Relaxed structures: Fm-3m CaF2(111) on Fm-3m LuN(100)

5 cells of CaF2(111) on 6 of LuN(100), with [1-21] along [011]; the film is strained by +4.3% and +0.3% in the plane and −2.1% along its normal. The learned potential PET-MAD placed the film on the substrate, for up to three pairs of terminations. DFT then relaxed up to 6 Å on each side of the interface, with the rest of the substrate held and the rest of the film rigid, and the same atoms of each slab alone.

The interface (30 Ca, 60 F, 60 Lu and 60 N atoms), relaxed in r2SCAN+rVV10:
210
Lattice="-6.6692 0 0 -3.3346 -10.0038 0 0 0 53.76" pbc="T T F"
Lu -8.335 -8.336 6.702
Lu -5.001 -8.336 6.702
N -6.668 -6.669 6.702
N -3.334 -6.669 6.702
Lu -8.335 -5.002 6.702
Lu -5.001 -5.002 6.702
N -6.668 -3.334 6.702
N -3.334 -3.334 6.702
Lu -5.001 -1.667 6.702
Lu -1.666 -1.667 6.702
N -3.334 0.001 6.702
N 0.001 0.001 6.702
N -8.337 -8.334 8.983
N -5.002 -8.334 8.983
Lu -6.668 -6.67 9.002
Lu -3.333 -6.67 9.002
N -5.002 -5 8.983
N -1.667 -5 8.983
Lu -6.668 -3.336 9.002
Lu -3.333 -3.336 9.002
N -5.002 -1.665 8.983
N -1.667 -1.665 8.983
Lu -6.668 -0.001 9.002
Lu -3.333 -0.001 9.002
Lu -8.336 -8.336 11.343
Lu -5.002 -8.336 11.343
N -6.669 -6.669 11.343
N -3.335 -6.669 11.343
Lu -5.002 -5.002 11.343
Lu -1.667 -5.002 11.343
N -6.669 -3.335 11.343
N -3.335 -3.335 11.343
Lu -5.002 -1.667 11.343
Lu -1.667 -1.667 11.343
N -3.335 0 11.343
N 0 0 11.343
N -8.336 -8.336 13.701
N -5.002 -8.336 13.701
Lu -6.669 -6.669 13.701
Lu -3.335 -6.669 13.701
N -5.002 -5.002 13.701
N -1.667 -5.002 13.701
Lu -6.669 -3.335 13.701
Lu -3.335 -3.335 13.701
N -5.002 -1.667 13.701
N -1.667 -1.667 13.701
Lu -3.335 0 13.701
Lu 0 0 13.701
Lu -8.336 -8.336 16.059
Lu -5.002 -8.336 16.059
N -6.669 -6.669 16.059
N -3.335 -6.669 16.059
Lu -5.002 -5.002 16.059
Lu -1.667 -5.002 16.059
N -6.669 -3.335 16.059
N -3.335 -3.335 16.059
Lu -5.002 -1.667 16.059
Lu -1.667 -1.667 16.059
N -3.335 0 16.059
N 0 0 16.059
N -8.336 -8.336 18.417
N -5.002 -8.336 18.417
Lu -6.669 -6.669 18.417
Lu -3.335 -6.669 18.417
N -5.002 -5.002 18.417
N -1.667 -5.002 18.417
Lu -6.669 -3.335 18.417
Lu -3.335 -3.335 18.417
N -5.002 -1.667 18.417
N -1.667 -1.667 18.417
Lu -3.335 0 18.417
Lu 0 0 18.417
Lu -8.336 -8.336 20.775
Lu -5.002 -8.336 20.775
N -6.669 -6.669 20.775
N -3.335 -6.669 20.775
Lu -5.002 -5.002 20.775
Lu -1.667 -5.002 20.775
N -6.669 -3.335 20.775
N -3.335 -3.335 20.775
Lu -5.002 -1.667 20.775
Lu -1.667 -1.667 20.775
N -3.335 0 20.775
N 0 0 20.775
N -8.336 -8.336 23.133
N -5.002 -8.336 23.133
Lu -6.669 -6.669 23.133
Lu -3.335 -6.669 23.133
N -5.002 -5.002 23.133
N -1.667 -5.002 23.133
Lu -6.669 -3.335 23.133
Lu -3.335 -3.335 23.133
N -5.002 -1.667 23.133
N -1.667 -1.667 23.133
Lu -3.335 0 23.133
Lu 0 0 23.133
Lu -8.323 -8.326 25.48
Lu -5.02 -8.324 25.485
N -6.665 -6.661 25.496
N -3.339 -6.677 25.502
Lu -5.005 -5 25.502
Lu -1.67 -5.004 25.502
N -6.674 -3.326 25.501
N -3.331 -3.342 25.496
Lu -4.989 -1.678 25.48
Lu -1.686 -1.68 25.485
N -3.321 0 25.467
N -0.013 0 25.502
N -8.324 -8.383 27.749
N -4.989 -1.62 27.749
Lu -6.668 0 27.7
N -5.026 -8.324 27.832
Lu -3.333 -6.722 27.821
Lu -6.674 -6.631 27.829
N -8.345 -5.045 27.816
N -5.01 -4.959 27.814
Lu -3.34 -3.372 27.829
Lu -6.668 -3.283 27.821
N -1.692 -1.678 27.83
Lu -3.341 0 27.802
F -3.179 -7.507 29.978
F -6.521 -2.503 29.971
F -6.41 -10 30.088
F -6.465 -6.195 30.092
F -3.131 -3.802 30.093
Ca -5.251 -8.043 30.675
Ca -1.919 -1.954 30.674
Ca -8.611 -5.864 30.846
Ca -5.277 -4.132 30.849
Ca -8.504 -9.992 30.86
F -4.041 -10.002 31.328
F -7.59 -8.036 31.565
F -4.188 -5.928 31.64
F -7.523 -4.071 31.643
F -4.263 -1.956 31.562
F -5.243 -8.067 33.035
F -1.911 -1.929 33.033
F -8.606 -9.998 33.145
F -8.587 -6.01 33.173
F -5.251 -3.986 33.174
Ca -4.152 -10 33.852
Ca -7.474 -7.995 33.863
Ca -4.139 -6.013 33.892
Ca -7.474 -3.984 33.892
Ca -4.141 -1.999 33.861
F -6.369 -10 34.617
F -3.056 -8.01 34.621
F -6.354 -6.027 34.616
F -3.02 -3.969 34.616
F -6.391 -1.986 34.619
F -4.111 -9.999 36.191
F -7.446 -7.999 36.191
F -4.111 -5.998 36.191
F -7.446 -3.997 36.191
F -4.111 -1.996 36.191
Ca -6.341 -10 36.936
Ca -3.006 -7.999 36.936
Ca -6.341 -5.998 36.936
Ca -3.006 -3.998 36.936
Ca -6.341 -1.997 36.936
F -8.571 -10 37.681
F -5.236 -7.999 37.681
F -8.571 -5.998 37.681
F -5.236 -3.998 37.681
F -1.902 -1.997 37.681
F -6.334 -9.999 39.258
F -2.999 -7.999 39.258
F -6.334 -5.998 39.258
F -3 -3.997 39.258
F -6.334 -1.996 39.258
Ca -8.564 -10 40.003
Ca -5.229 -7.999 40.003
Ca -8.564 -5.998 40.003
Ca -5.229 -3.998 40.003
Ca -1.895 -1.997 40.003
F -4.125 -10 40.748
F -7.459 -7.999 40.748
F -4.125 -5.998 40.748
F -7.459 -3.998 40.748
F -4.125 -1.997 40.748
F -8.531 -10 42.325
F -5.196 -8 42.325
F -8.531 -5.999 42.325
F -5.196 -3.998 42.325
F -1.862 -1.997 42.325
Ca -4.09 -10 43.073
Ca -7.425 -7.999 43.073
Ca -4.09 -5.998 43.073
Ca -7.425 -3.997 43.073
Ca -4.09 -1.997 43.073
F -6.311 -9.999 43.824
F -2.977 -7.999 43.824
F -6.311 -5.998 43.824
F -2.977 -3.997 43.824
F -6.311 -1.996 43.824
F -4.042 -9.999 45.37
F -7.377 -7.998 45.37
F -4.042 -5.998 45.37
F -7.377 -3.997 45.37
F -4.042 -1.996 45.37
Ca -6.274 -10.001 46.128
Ca -2.939 -8.001 46.128
Ca -6.274 -6 46.128
Ca -2.939 -3.999 46.128
Ca -6.274 -1.998 46.128
F -8.483 -9.997 46.897
F -5.149 -7.996 46.897
F -8.483 -5.995 46.897
F -5.149 -3.994 46.897
F -1.814 -1.994 46.897

The strained slab of Fm-3m CaF2(111) alone (30 Ca and 60 F atoms), relaxed in r2SCAN+rVV10:
90
Lattice="-6.6692 0 0 -3.3346 -10.0038 0 0 0 30.24" pbc="T T F"
F -6.438 -9.998 6.691
F -3.104 -7.999 6.695
F -6.44 -6.002 6.693
F -3.105 -3.995 6.691
F -6.439 -2 6.694
Ca -8.65 -9.999 7.463
Ca -5.317 -8 7.461
Ca -8.651 -6 7.462
Ca -5.316 -3.997 7.462
Ca -1.981 -1.999 7.462
F -4.211 -10 8.219
F -7.547 -8.002 8.221
F -4.211 -5.996 8.221
F -7.547 -3.999 8.221
F -4.21 -1.997 8.22
F -8.615 -10.002 9.767
F -5.278 -7.997 9.764
F -8.614 -6.001 9.765
F -5.28 -3.995 9.766
F -1.945 -1.996 9.767
Ca -4.172 -9.998 10.517
Ca -7.506 -7.998 10.519
Ca -4.17 -5.999 10.518
Ca -7.506 -3.995 10.518
Ca -4.172 -1.996 10.519
F -6.396 -10 11.266
F -3.063 -7.999 11.267
F -6.396 -5.998 11.266
F -3.064 -3.997 11.266
F -6.398 -1.997 11.267
F -4.134 -9.998 12.844
F -7.469 -7.997 12.844
F -4.134 -5.996 12.844
F -7.469 -3.995 12.844
F -4.134 -1.995 12.844
Ca -6.364 -9.998 13.589
Ca -3.03 -7.997 13.589
Ca -6.364 -5.997 13.589
Ca -3.03 -3.996 13.589
Ca -6.364 -1.995 13.589
F -8.594 -9.998 14.334
F -5.26 -7.997 14.334
F -8.594 -5.997 14.334
F -5.26 -3.996 14.334
F -1.925 -1.995 14.334
F -6.357 -9.998 15.911
F -3.023 -7.997 15.911
F -6.357 -5.996 15.911
F -3.023 -3.995 15.911
F -6.357 -1.995 15.911
Ca -8.588 -9.998 16.655
Ca -5.253 -7.997 16.655
Ca -8.588 -5.997 16.655
Ca -5.253 -3.996 16.655
Ca -1.918 -1.995 16.655
F -4.148 -9.998 17.401
F -7.483 -7.997 17.401
F -4.148 -5.997 17.401
F -7.483 -3.996 17.401
F -4.148 -1.995 17.401
F -8.554 -9.999 18.978
F -5.22 -7.998 18.978
F -8.554 -5.997 18.978
F -5.22 -3.996 18.978
F -1.885 -1.996 18.978
Ca -4.114 -9.998 19.725
Ca -7.448 -7.997 19.725
Ca -4.114 -5.997 19.725
Ca -7.448 -3.996 19.725
Ca -4.114 -1.995 19.725
F -6.335 -9.998 20.477
F -3 -7.997 20.477
F -6.335 -5.996 20.477
F -3 -3.995 20.477
F -6.335 -1.995 20.477
F -4.066 -9.998 22.022
F -7.4 -7.997 22.022
F -4.066 -5.996 22.022
F -7.4 -3.995 22.022
F -4.066 -1.994 22.022
Ca -6.297 -10 22.781
Ca -2.963 -7.999 22.781
Ca -6.297 -5.998 22.781
Ca -2.963 -3.997 22.781
Ca -6.297 -1.997 22.781
F -8.507 -9.995 23.549
F -5.172 -7.994 23.549
F -8.507 -5.993 23.549
F -5.172 -3.993 23.549
F -1.838 -1.992 23.549
